Relaxed structures from a DFT study of CH3O adsorbed on Ni(111)

They can include metastable forms and reference structures, such as a clean host or a free molecule. Learned potentials proposed many of the starting structures, and made any amorphous part.

A slab (CH3Ni64O, net moment 40 μB), relaxed in rev-vdW-DF2 with the first 32 atoms held:
69
Lattice="9.8909 0 0 -4.9455 8.5658 0 0 0 22.5" pbc="T T F"
Ni 0 0 6
Ni 2.473 0 6
Ni 4.946 0 6
Ni 7.418 0 6
Ni -1.236 2.141 6
Ni 1.236 2.141 6
Ni 3.709 2.141 6
Ni 6.182 2.141 6
Ni -2.473 4.283 6
Ni 0 4.283 6
Ni 2.473 4.283 6
Ni 4.946 4.283 6
Ni -3.709 6.424 6
Ni -1.236 6.424 6
Ni 1.236 6.424 6
Ni 3.709 6.424 6
Ni 0 1.428 8.019
Ni 2.473 1.428 8.019
Ni 4.946 1.428 8.019
Ni 7.418 1.428 8.019
Ni -1.236 3.569 8.019
Ni 1.236 3.569 8.019
Ni 3.709 3.569 8.019
Ni 6.182 3.569 8.019
Ni -2.473 5.71 8.019
Ni 0 5.71 8.019
Ni 2.473 5.71 8.019
Ni 4.946 5.71 8.019
Ni -3.709 7.852 8.019
Ni -1.236 7.852 8.019
Ni 1.236 7.852 8.019
Ni 3.709 7.852 8.019
Ni 1.241 0.714 10.024
Ni 6.186 0.707 10.037
Ni 0.005 2.853 10.025
Ni 2.475 2.852 10.024
Ni 4.946 2.852 10.026
Ni 7.424 2.851 10.026
Ni -1.23 4.994 10.026
Ni 3.711 4.993 10.026
Ni 6.186 4.994 10.033
Ni -2.469 7.139 10.026
Ni 0.008 7.138 10.037
Ni 2.473 7.138 10.037
Ni 4.949 7.138 10.026
Ni 3.729 0.702 10.059
Ni 8.643 0.701 10.059
Ni 1.241 5.013 10.059
Ni 2.46 0.001 12.027
Ni 1.239 2.14 12.027
Ni -1.224 2.151 12.026
Ni 3.702 2.152 12.027
Ni 6.184 2.183 12.007
Ni -2.468 4.28 12.031
Ni -0.003 4.267 12.026
Ni 2.484 4.265 12.026
Ni 4.951 4.281 12.03
Ni -3.705 6.421 12.03
Ni -1.271 6.402 12.007
Ni 3.753 6.399 12.009
Ni -4.925 8.565 12.026
Ni 4.897 0.028 12.09
Ni 7.475 0.025 12.09
Ni 1.243 6.363 12.09
O 1.241 7.849 13.354
C 1.241 7.849 14.793
H 6.212 0.323 15.15
H 0.329 7.349 15.15
H 2.13 7.308 15.148

A slab (CH3Ni64O, net moment 40.3 μB), relaxed in rev-vdW-DF2 with the first 32 atoms held:
69
Lattice="9.8909 0 0 -4.9455 8.5658 0 0 0 22.5" pbc="T T F"
Ni 0 0 6
Ni 2.473 0 6
Ni 4.946 0 6
Ni 7.418 0 6
Ni -1.236 2.141 6
Ni 1.236 2.141 6
Ni 3.709 2.141 6
Ni 6.182 2.141 6
Ni -2.473 4.283 6
Ni 0 4.283 6
Ni 2.473 4.283 6
Ni 4.946 4.283 6
Ni -3.709 6.424 6
Ni -1.236 6.424 6
Ni 1.236 6.424 6
Ni 3.709 6.424 6
Ni 0 1.428 8.019
Ni 2.473 1.428 8.019
Ni 4.946 1.428 8.019
Ni 7.418 1.428 8.019
Ni -1.236 3.569 8.019
Ni 1.236 3.569 8.019
Ni 3.709 3.569 8.019
Ni 6.182 3.569 8.019
Ni -2.473 5.71 8.019
Ni 0 5.71 8.019
Ni 2.473 5.71 8.019
Ni 4.946 5.71 8.019
Ni -3.709 7.852 8.019
Ni -1.236 7.852 8.019
Ni 1.236 7.852 8.019
Ni 3.709 7.852 8.019
Ni 1.238 0.711 10.02
Ni 3.715 0.711 10.02
Ni 6.195 0.708 10.046
Ni 8.648 0.707 10.045
Ni 0.005 2.853 10.028
Ni 2.476 2.856 10.02
Ni 4.949 2.853 10.029
Ni 7.422 2.853 10.029
Ni -1.232 4.994 10.029
Ni 1.239 5.006 10.045
Ni 3.715 5.006 10.045
Ni 6.187 4.994 10.03
Ni -2.469 7.137 10.029
Ni 0.012 7.129 10.046
Ni 2.477 7.136 10.028
Ni 4.941 7.128 10.045
Ni 0.041 0.017 12.009
Ni 2.477 0 12.025
Ni 4.912 0.019 12.009
Ni 1.24 2.139 12.025
Ni 3.711 2.138 12.025
Ni -1.229 2.151 12.027
Ni 6.182 2.153 12.026
Ni 2.479 4.239 12.009
Ni -2.468 4.28 12.033
Ni -0.004 4.272 12.027
Ni 4.96 4.271 12.027
Ni -3.691 6.417 12.027
Ni -1.246 6.418 12.026
Ni 7.419 0.037 12.095
Ni 1.206 6.405 12.095
Ni 3.751 6.401 12.098
O 2.481 7.134 13.393
C 2.49 7.133 14.83
H 2.537 6.093 15.186
H 1.569 7.613 15.193
H 3.369 7.691 15.183

A slab (CH3Ni64O, net moment 40.3 μB), relaxed in rev-vdW-DF2 with the first 32 atoms held:
69
Lattice="9.8909 0 0 -4.9455 8.5658 0 0 0 22.5" pbc="T T F"
Ni 0 0 6
Ni 2.473 0 6
Ni 4.946 0 6
Ni 7.418 0 6
Ni -1.236 2.141 6
Ni 1.236 2.141 6
Ni 3.709 2.141 6
Ni 6.182 2.141 6
Ni -2.473 4.283 6
Ni 0 4.283 6
Ni 2.473 4.283 6
Ni 4.946 4.283 6
Ni -3.709 6.424 6
Ni -1.236 6.424 6
Ni 1.236 6.424 6
Ni 3.709 6.424 6
Ni 0 1.428 8.019
Ni 2.473 1.428 8.019
Ni 4.946 1.428 8.019
Ni 7.418 1.428 8.019
Ni -1.236 3.569 8.019
Ni 1.236 3.569 8.019
Ni 3.709 3.569 8.019
Ni 6.182 3.569 8.019
Ni -2.473 5.71 8.019
Ni 0 5.71 8.019
Ni 2.473 5.71 8.019
Ni 4.946 5.71 8.019
Ni -3.709 7.852 8.019
Ni -1.236 7.852 8.019
Ni 1.236 7.852 8.019
Ni 3.709 7.852 8.019
Ni 1.23 0.707 10.045
Ni 3.711 0.711 10.02
Ni 6.188 0.71 10.02
Ni 8.668 0.708 10.046
Ni 0.004 2.853 10.029
Ni 2.477 2.853 10.028
Ni 4.949 2.855 10.02
Ni 7.421 2.852 10.029
Ni -1.232 4.994 10.03
Ni 1.24 4.994 10.029
Ni 3.712 5.006 10.045
Ni 6.188 5.005 10.045
Ni -2.477 7.128 10.045
Ni 0.004 7.137 10.029
Ni 2.484 7.129 10.046
Ni 4.949 7.136 10.028
Ni 2.514 0.016 12.009
Ni 4.949 0 12.025
Ni 7.385 0.019 12.009
Ni 3.713 2.139 12.025
Ni 6.184 2.138 12.025
Ni -1.236 2.153 12.026
Ni 1.244 2.151 12.027
Ni 4.952 4.239 12.009
Ni -2.458 4.271 12.027
Ni 0.005 4.28 12.033
Ni 2.468 4.272 12.027
Ni -1.219 6.417 12.027
Ni 1.226 6.418 12.026
Ni 0.001 0.036 12.095
Ni -3.667 6.4 12.098
Ni 3.678 6.405 12.095
O 4.953 7.134 13.393
C 4.96 7.13 14.83
H 4.954 6.09 15.185
H -4.025 7.643 15.184
H 4.064 7.656 15.192
